Relaxed structures from a DFT study of gaseous TiOI2; name: diiodooxotitanium

They can include metastable forms and fragments. An ion may have rearranged or come apart. Learned potentials proposed many of the starting structures.

The neutral form of TiOI2 (2 I, 1 O and 1 Ti atoms, singlet), relaxed in ωB97X-D3(BJ):
4
pbc="F F F"
Ti 0.03 -0.157 0.025
O 0.38 -1.688 0.101
I -2.323 0.402 -0.796
I 1.914 1.443 0.671

The cation of TiOI2 (2 I, 1 O and 1 Ti atoms, charge +1, doublet), relaxed in ωB97X-D3(BJ):
4
pbc="F F F"
Ti -0.49 0.702 -0.294
O -1.793 -0.103 -0.545
I 0.675 0.001 1.908
I 1.609 -0.599 -1.07

The anion of TiOI2 (2 I, 1 O and 1 Ti atoms, charge -1, doublet), relaxed in ωB97X-D3(BJ):
4
pbc="F F F"
Ti 0.035 -0.235 0.065
O 0.268 -1.787 0.484
I -2.33 0.485 -1.002
I 2.027 1.536 0.454
